Relaxed structures from a DFT study of interstitial Mo in ScAl7N8 (Cm)

They can include metastable forms and reference structures, such as a clean host or a free molecule. Learned potentials proposed many of the starting structures, and made any amorphous part.

A periodic cell (Al28MoN32Sc4, charge +5, net moment 1 μB), relaxed in DD-RSH-CAM:
65
Lattice="-5.0116 6.3218 5.4805 5.0116 6.3218 -5.4805 -5.0257 6.3218 -5.484" pbc="T T T"
Al -0.713 10.991 -8.181
N -0.683 9.369 -7.387
Al -2.544 9.309 -7.269
N -0.577 12.621 -7.307
Al -2.476 12.722 -7.262
Sc -0.037 9.4 -5.48
N 2.031 9.448 -5.521
N -3.112 9.47 -5.487
N -3.029 12.611 -5.5
N -2.702 15.665 -5.533
Al -5.044 9.472 -5.446
Al -0.023 12.546 -5.45
N -2.936 6.164 -5.327
Al 2.572 7.934 -4.563
Al -2.661 7.967 -4.572
N -5.653 10.976 -4.552
Al -2.51 11.048 -4.581
N -0.714 7.631 -4.51
N -5.599 7.969 -4.511
N -0.634 11.054 -4.53
Al -2.399 14.057 -4.522
N -5.766 14.221 -4.499
N -5.335 17.177 -4.515
Al -1.395 5.973 -3.868
N -2.83 4.719 -2.799
N -3.122 7.823 -2.757
Al -5.029 7.861 -2.759
N 1.893 7.866 -2.776
Al -5.016 11.015 -2.809
N -3.133 11.035 -2.792
Al -0.014 11.017 -2.766
Al -5.021 14.209 -2.804
N -3.099 14.239 -2.787
N 2.163 4.705 -2.686
Al 0.019 7.911 -2.727
Al 0.242 4.61 -2.577
N -0.708 6.227 -2.085
Al -7.487 9.439 -1.966
N -5.611 9.443 -1.989
Al -2.58 9.463 -1.959
Al -2.501 12.607 -1.959
N -0.648 12.573 -1.988
N -0.662 9.429 -1.879
N -5.549 12.601 -1.871
Al -2.378 3.068 -1.816
N -0.474 3.083 -1.825
Al -7.447 12.53 -1.83
Al -2.67 6.325 -1.713
Al -4.785 12.715 -0.202
Sc -0.187 12.638 -0.06
N -2.904 12.686 -0.081
N -3.113 6.245 0.047
Sc -0.077 6.316 -0.046
Sc -5.183 9.428 -0.031
Al -0.875 9.396 -0.025
N -2.873 9.454 -0.013
Al -2.5 4.671 0.937
Mo -8.371 10.695 0.943
Al -3.052 11.096 0.901
N -5.542 7.735 0.978
Al -2.615 7.775 1.028
N -5.028 11.221 1.016
Al -4.986 7.792 2.744
N -3.109 4.689 2.759
N -3.114 7.77 2.833

A periodic cell (Al28MoN32Sc4, charge +5, atomic moments summing to 0.8 μB), relaxed in r2SCAN:
65
Lattice="-5.0116 6.3218 5.4805 5.0116 6.3218 -5.4805 -5.0257 6.3218 -5.484" pbc="T T T"
Al -0.739 10.996 -8.172
N -0.677 9.368 -7.387
Al -2.54 9.306 -7.263
N -0.575 12.626 -7.304
Al -2.478 12.73 -7.261
N -2.706 15.648 -5.552
Sc -0.034 9.396 -5.475
Al -5.042 9.475 -5.451
N -3.113 9.474 -5.486
N 2.039 9.453 -5.522
Al -0.02 12.546 -5.455
N -3.026 12.61 -5.499
N -2.933 6.166 -5.335
Al 2.575 7.934 -4.567
Al -2.659 7.967 -4.575
Al -2.512 11.046 -4.58
N -0.72 7.624 -4.508
N -5.597 7.978 -4.507
N -5.655 10.976 -4.547
N -0.636 11.058 -4.53
Al -2.403 14.06 -4.522
N -5.764 14.222 -4.49
N -5.367 17.172 -4.507
Al -1.412 5.951 -3.871
N -2.838 4.724 -2.79
N -3.119 7.823 -2.756
Al -5.023 7.858 -2.757
N 1.892 7.863 -2.784
Al -5.015 11.022 -2.805
N -3.132 11.036 -2.79
Al -0.009 11.013 -2.767
Al -5.015 14.203 -2.796
N -3.098 14.24 -2.785
N 2.182 4.706 -2.685
Al 0.016 7.906 -2.73
Al 0.254 4.614 -2.575
N -0.708 6.224 -2.087
Al -7.489 9.437 -1.972
N -5.613 9.444 -1.997
Al -2.582 9.463 -1.959
Al -2.5 12.609 -1.959
N -0.648 12.573 -2
N -0.658 9.429 -1.883
N -5.551 12.601 -1.866
Al -2.383 3.076 -1.822
N -0.475 3.088 -1.827
Al -7.452 12.533 -1.822
Al -2.664 6.326 -1.708
Al -4.782 12.717 -0.196
Sc -0.19 12.642 -0.066
N -2.896 12.688 -0.083
Sc -0.076 6.316 -0.047
Sc -5.182 9.429 -0.031
N -2.871 9.444 -0.018
Al -0.871 9.388 -0.032
N -3.113 6.246 0.051
Al -2.503 4.676 0.94
Mo -8.395 10.685 0.938
Al -3.033 11.091 0.894
N -5.544 7.732 0.979
Al -2.618 7.776 1.03
N -5.014 11.224 1.021
Al -4.985 7.801 2.746
N -3.109 4.692 2.761
N -3.114 7.773 2.835

A periodic cell (Al28MoN32Sc4, charge +5, atomic moments summing to 0.8 μB), relaxed in r2SCAN:
65
Lattice="-5.0116 6.3218 5.4805 5.0116 6.3218 -5.4805 -5.0257 6.3218 -5.484" pbc="T T T"
Al -0.002 11.095 -8.278
N -0.65 9.59 -7.387
Al -2.518 9.608 -7.289
Al -2.442 12.743 -7.301
N -0.539 12.686 -7.345
N -2.727 15.969 -5.553
N -3.019 6.357 -5.509
N -3.113 9.48 -5.503
N 2.026 9.518 -5.505
Sc -0.043 9.573 -5.459
Al -0.021 6.41 -5.435
N 1.895 6.394 -5.418
N -2.935 12.791 -5.33
Al -2.515 7.915 -4.583
N -5.654 7.985 -4.552
Al -2.67 10.981 -4.585
Mo -3.376 14.602 -4.563
N -0.638 7.903 -4.523
Al 2.508 7.968 -4.537
N -5.599 10.98 -4.509
N -0.721 11.337 -4.513
N -5.358 14.438 -4.519
N -5.753 17.395 -4.495
Al -1.428 12.987 -3.895
N -3.101 4.74 -2.786
Al -5.02 7.942 -2.807
N -3.135 7.933 -2.79
Al -0.004 7.953 -2.762
Al -5.025 11.095 -2.76
N -3.123 11.137 -2.763
N -2.982 14.261 -2.753
Al 0.026 4.831 -2.729
N 1.906 7.951 -2.713
Al 0.014 11.073 -2.734
Al -5.462 14.287 -2.66
N 1.904 4.85 -2.639
N -0.758 12.755 -2.103
Al -2.497 6.363 -1.961
N -0.643 6.39 -2.001
Al -7.493 9.539 -1.971
N -5.619 9.518 -1.994
Al -2.575 9.502 -1.962
N -0.652 9.545 -1.886
N -0.514 3.232 -1.83
Al -2.414 3.259 -1.809
Al -7.474 12.611 -1.802
N -5.564 12.655 -1.816
Al -2.684 12.635 -1.704
Al -4.774 6.26 -0.196
N -2.886 6.287 -0.076
Sc -0.205 6.322 -0.065
Sc -0.073 12.653 -0.067
Al -0.021 3.163 0.021
Sc -5.146 9.537 -0.038
N -2.861 9.52 -0.015
Al -0.86 9.585 -0.035
Al -2.441 4.713 0.924
Al -3.001 7.878 0.924
N -5.053 7.744 1.008
Al -7.415 11.234 0.956
N -5.547 11.221 0.984
Al -2.607 11.188 1.037
N -3.119 4.8 2.706
N -2.898 7.94 2.806
Al -4.795 8.037 2.89

A periodic cell (Al28MoN32Sc4, charge +1, atomic moments summing to 0.9 μB), relaxed in r2SCAN:
65
Lattice="-5.0116 6.3218 5.4805 5.0116 6.3218 -5.4805 -5.0257 6.3218 -5.484" pbc="T T T"
Al 0.032 11.027 -8.144
N -0.637 9.452 -7.389
Al 2.536 9.433 -7.287
Al -2.511 9.468 -7.325
Al -2.426 12.643 -7.275
N -0.531 12.643 -7.296
Sc 0.018 9.413 -5.461
N -3.059 9.521 -5.485
N 2.097 9.485 -5.479
N -2.954 12.643 -5.479
N -3.059 15.765 -5.485
N 2.534 6.321 -5.449
Al -4.972 9.511 -5.439
Al -4.972 15.775 -5.439
Al 2.712 7.996 -4.559
Al -2.639 7.97 -4.489
N -5.608 10.99 -4.51
Al -2.463 11.086 -4.544
N -0.583 11.129 -4.533
Al -2.462 14.2 -4.544
N -5.608 14.296 -4.51
N -0.757 7.853 -4.433
N -5.455 8.045 -4.439
N -5.455 17.24 -4.438
Mo 0.861 6.321 -3.925
Al 0.021 11.085 -2.778
N -3.086 4.71 -2.661
N 1.94 4.722 -2.731
Al -4.98 7.937 -2.664
N -3.086 7.932 -2.661
N 1.94 7.92 -2.731
Al -5.011 11.061 -2.745
N -3.098 11.075 -2.726
Al -5.011 14.225 -2.745
N -3.098 14.21 -2.726
Al -0.089 4.579 -2.647
Al -0.089 8.062 -2.647
N -0.571 6.321 -2.012
Al -7.618 12.643 -1.978
N -0.557 12.643 -2.006
N -5.649 9.512 -1.908
N -5.695 12.643 -1.926
N -0.568 3.064 -1.769
Al -2.503 6.321 -1.843
Al -7.523 9.496 -1.845
Al -2.476 9.53 -1.807
N -0.568 9.577 -1.77
Al -2.45 12.643 -1.845
Al -5.907 12.643 -0.093
Al -4.977 6.321 0.024
N -3.014 6.321 0.002
Sc 0.011 6.321 -0.022
N -2.915 9.479 0.001
Sc -4.993 9.55 0.019
N -7.899 12.643 -0.038
Sc -0.136 12.643 -0.009
Al -2.458 4.729 0.918
N -5.594 7.834 0.948
Al -2.458 7.913 0.918
Al -2.3 10.968 0.922
Al -7.651 10.993 0.991
N -5.768 11.111 1.048
N -3.106 4.717 2.709
Al -4.99 7.878 2.703
N -3.106 7.925 2.709
